Relaxed crystal structures

TlBa2TaO6 (Fm-3m), relaxed in PBE:
{"group": "Fm-3m", "cell": {"a": 8.507}, "sites": [["Ba", "8c", 0.25, 0.25, 0.25], ["Tl", "4a", 0, 0, 0], ["Ta", "4b", 0.5, 0.5, 0.5], ["O", "24e", 0.2654, 0, 0]]}

Ra2YPaO6 (R-3), relaxed in r2SCAN:
{"group": "R-3", "cell": {"a": 6.269, "c": 15.266}, "sites": [["Y", "3a", 0, 0, 0], ["Pa", "3b", 0, 0, 0.5], ["Ra", "6c", 0, 0, 0.25], ["O", "18f", 0.2108, 0.3398, 0.0848]]}

TlBa2PaO6 (R-3), relaxed in r2SCAN:
{"group": "R-3", "cell": {"a": 6.206, "c": 14.978}, "sites": [["Tl", "3a", 0, 0, 0], ["Pa", "3b", 0, 0, 0.5], ["Ba", "6c", 0, 0, 0.2492], ["O", "18f", 0.2329, 0.342, 0.085]]}
